Relaxed structures: R-3m RbLaO2(10-14) on P63mc ZnO(11-20)

2 cells of RbLaO2(10-14) on 2 of ZnO(11-20), with [1-210] along [1-101]; the film is strained by +4.7% and −4.0% in the plane and +0.2% along its normal. The learned potential PET-MAD placed the film on the substrate, for up to three pairs of terminations. DFT then relaxed up to 6 Å on each side of the interface, with the rest of the substrate held and the rest of the film rigid, and the same atoms of each slab alone.

The interface (14 La, 84 O, 14 Rb and 56 Zn atoms), relaxed in r2SCAN+rVV10:
168
Lattice="5.2019 5.5981 0 -5.2019 5.5981 0 0 0 53.76" pbc="T T F"
O 0.642 4.628 7.091
O -1.96 6.578 7.089
O 3.242 6.578 7.089
O 0.642 10.227 7.091
Zn -0.137 0.711 7.334
Zn -2.737 4.895 7.337
Zn 2.465 4.895 7.337
Zn -0.137 6.309 7.334
O 0.631 1.843 8.71
Zn 0 3.692 8.658
O -1.97 3.761 8.709
O 3.232 3.761 8.709
O 0.631 7.442 8.71
Zn -2.601 7.509 8.659
Zn 2.601 7.509 8.659
Zn 0 9.29 8.658
Zn -0.009 0.916 10.34
Zn -2.609 4.683 10.342
O 0.618 4.651 10.307
Zn 2.592 4.683 10.342
O -1.984 6.548 10.307
Zn -0.009 6.514 10.34
O 3.218 6.548 10.307
O 0.618 10.249 10.307
O 0.627 1.866 11.929
O -1.973 3.732 11.929
Zn 0.002 3.732 11.929
O 3.228 3.732 11.929
Zn -2.599 7.464 11.929
O 0.627 7.464 11.929
Zn 2.603 7.464 11.929
Zn 0.002 9.33 11.929
Zn 0.002 0.933 13.545
Zn -2.599 4.665 13.545
O 0.627 4.665 13.545
Zn 2.603 4.665 13.545
O -1.974 6.531 13.545
Zn 0.002 6.531 13.545
O 3.228 6.531 13.545
O 0.627 10.263 13.545
O 0.627 1.866 15.161
O -1.973 3.732 15.161
Zn 0.002 3.732 15.161
O 3.228 3.732 15.161
Zn -2.599 7.464 15.161
O 0.627 7.464 15.161
Zn 2.603 7.464 15.161
Zn 0.002 9.33 15.161
Zn 0.002 0.933 16.777
Zn -2.599 4.665 16.777
O 0.627 4.665 16.777
Zn 2.603 4.665 16.777
O -1.974 6.531 16.777
Zn 0.002 6.531 16.777
O 3.228 6.531 16.777
O 0.627 10.263 16.777
O 0.627 1.866 18.393
O -1.973 3.732 18.393
Zn 0.002 3.732 18.393
O 3.228 3.732 18.393
Zn -2.599 7.464 18.393
O 0.627 7.464 18.393
Zn 2.603 7.464 18.393
Zn 0.002 9.33 18.393
Zn 0.002 0.933 20.009
Zn -2.599 4.665 20.009
O 0.627 4.665 20.009
Zn 2.603 4.665 20.009
O -1.974 6.531 20.009
Zn 0.002 6.531 20.009
O 3.228 6.531 20.009
O 0.627 10.263 20.009
O 0.627 1.866 21.625
O -1.973 3.732 21.625
Zn 0.002 3.732 21.625
O 3.228 3.732 21.625
Zn -2.599 7.464 21.625
O 0.627 7.464 21.625
Zn 2.603 7.464 21.625
Zn 0.002 9.33 21.625
Zn -0.015 0.948 23.233
Zn -2.603 4.682 23.221
O 0.62 4.665 23.247
Zn 2.592 4.664 23.234
Zn -0.009 6.526 23.229
O 0.625 10.285 23.214
O -1.983 6.545 23.264
O 3.213 6.531 23.252
O 0.629 1.886 24.827
O -1.987 3.733 24.811
O 3.228 3.71 24.836
O 0.606 7.463 24.839
Zn -0.003 9.326 24.785
Zn -0.021 3.735 24.863
Zn -2.604 7.442 24.911
Zn 2.583 7.471 24.876
Zn -0.048 0.971 26.423
Zn 2.563 4.654 26.417
O 0.631 10.32 26.387
Zn -2.588 4.648 26.456
O 0.607 4.661 26.5
Zn -0.013 6.518 26.463
O 3.193 6.494 26.474
O -1.993 6.537 26.58
Zn -0.086 9.215 27.744
O -1.94 3.623 27.917
O 0.619 1.85 27.994
O 3.231 3.697 28.001
O 0.643 7.519 27.977
Zn -0.032 3.77 28.121
Zn 2.584 7.418 28.125
Zn -2.642 7.429 28.205
O 2.916 6.761 29.979
O 0.334 4.013 30.064
La 2.703 4.358 30.223
La 0.052 1.485 30.258
Rb -2.559 4.394 30.29
O -2.655 7.344 30.293
Rb 0.09 6.936 30.408
O -0.123 10.273 30.58
O 0.233 1.411 32.709
O 2.794 4.13 32.673
Rb 0.004 4.446 32.949
La -2.585 7.277 32.944
Rb 2.6 7.324 32.934
La -0.005 10.087 32.959
O -2.793 4.815 33.227
O -0.198 7.606 33.237
O -2.49 7.169 35.386
O 0.111 9.968 35.386
Rb -0.088 1.873 35.644
La -2.693 4.667 35.645
Rb 2.513 4.672 35.644
La -0.092 7.467 35.645
O -0.291 4.965 35.901
O 2.31 7.764 35.901
O -2.602 4.489 38.08
O 0 7.288 38.08
La -0.203 4.787 38.34
Rb -2.8 7.59 38.339
La 2.398 7.586 38.34
Rb -0.199 10.389 38.339
O -0.402 2.285 38.595
O 2.199 5.084 38.595
O -0.111 4.608 40.775
O 2.489 7.407 40.775
La -0.314 2.107 41.034
Rb -2.911 4.91 41.033
La 2.287 4.907 41.034
Rb -0.31 7.709 41.033
O 2.088 2.405 41.29
O 4.689 5.204 41.29
O -0.225 1.995 43.464
O 2.376 4.794 43.464
Rb -0.406 5.062 43.7
Rb 2.195 7.862 43.7
La 2.154 2.329 43.764
La 4.755 5.128 43.764
O -3.212 5.418 44.014
O -0.611 8.217 44.014
O -2.918 7.787 46.127
O -0.317 10.586 46.127
La -3.03 5.233 46.315
La -0.429 8.032 46.315
O -0.722 5.664 46.439
O 1.878 8.463 46.439
Rb -0.561 2.338 46.677
Rb 2.04 5.137 46.677

The strained slab of R-3m RbLaO2(10-14) alone (14 La, 28 O and 14 Rb atoms), relaxed in r2SCAN+rVV10:
56
Lattice="5.2019 5.5981 0 -5.2019 5.5981 0 0 0 30.24" pbc="T T F"
Rb -2.477 4.457 6.847
Rb 0.124 7.254 6.85
O 0.295 3.929 7.015
O 2.896 6.728 7.016
La 0.01 1.562 7.142
La 2.611 4.361 7.142
O -2.726 7.41 7.314
O -0.125 10.209 7.313
O 0.18 1.383 9.435
O 2.781 4.183 9.434
La -2.585 7.264 9.7
La 0.017 10.062 9.699
Rb -0.016 4.515 9.76
Rb 2.585 7.311 9.763
O -2.81 4.804 9.973
O -0.209 7.603 9.973
O -2.51 7.18 12.166
O 0.091 9.979 12.166
Rb -0.108 1.883 12.424
La -2.713 4.678 12.425
Rb 2.493 4.683 12.424
La -0.112 7.478 12.425
O -0.311 4.976 12.681
O 2.29 7.775 12.681
O -2.621 4.5 14.86
O -0.02 7.299 14.86
La -0.223 4.798 15.12
Rb -2.82 7.601 15.119
La 2.378 7.597 15.12
Rb -0.219 10.4 15.119
O -0.422 2.296 15.375
O 2.179 5.095 15.375
O -0.131 4.62 17.555
O 2.47 7.418 17.555
La -0.334 2.119 17.814
Rb -2.931 4.921 17.813
La 2.267 4.918 17.814
Rb -0.33 7.72 17.813
O 2.068 2.416 18.07
O 4.669 5.215 18.07
O -0.245 2.006 20.244
O 2.356 4.805 20.244
La 2.134 2.34 20.544
Rb -0.426 5.074 20.481
La 4.735 5.139 20.544
Rb 2.175 7.873 20.481
O -3.232 5.429 20.794
O -0.631 8.228 20.794
O -2.938 7.798 22.908
O -0.337 10.597 22.908
La -3.05 5.244 23.095
La -0.449 8.043 23.095
O -0.742 5.675 23.22
O 1.859 8.474 23.22
Rb -0.581 2.349 23.457
Rb 2.02 5.148 23.457
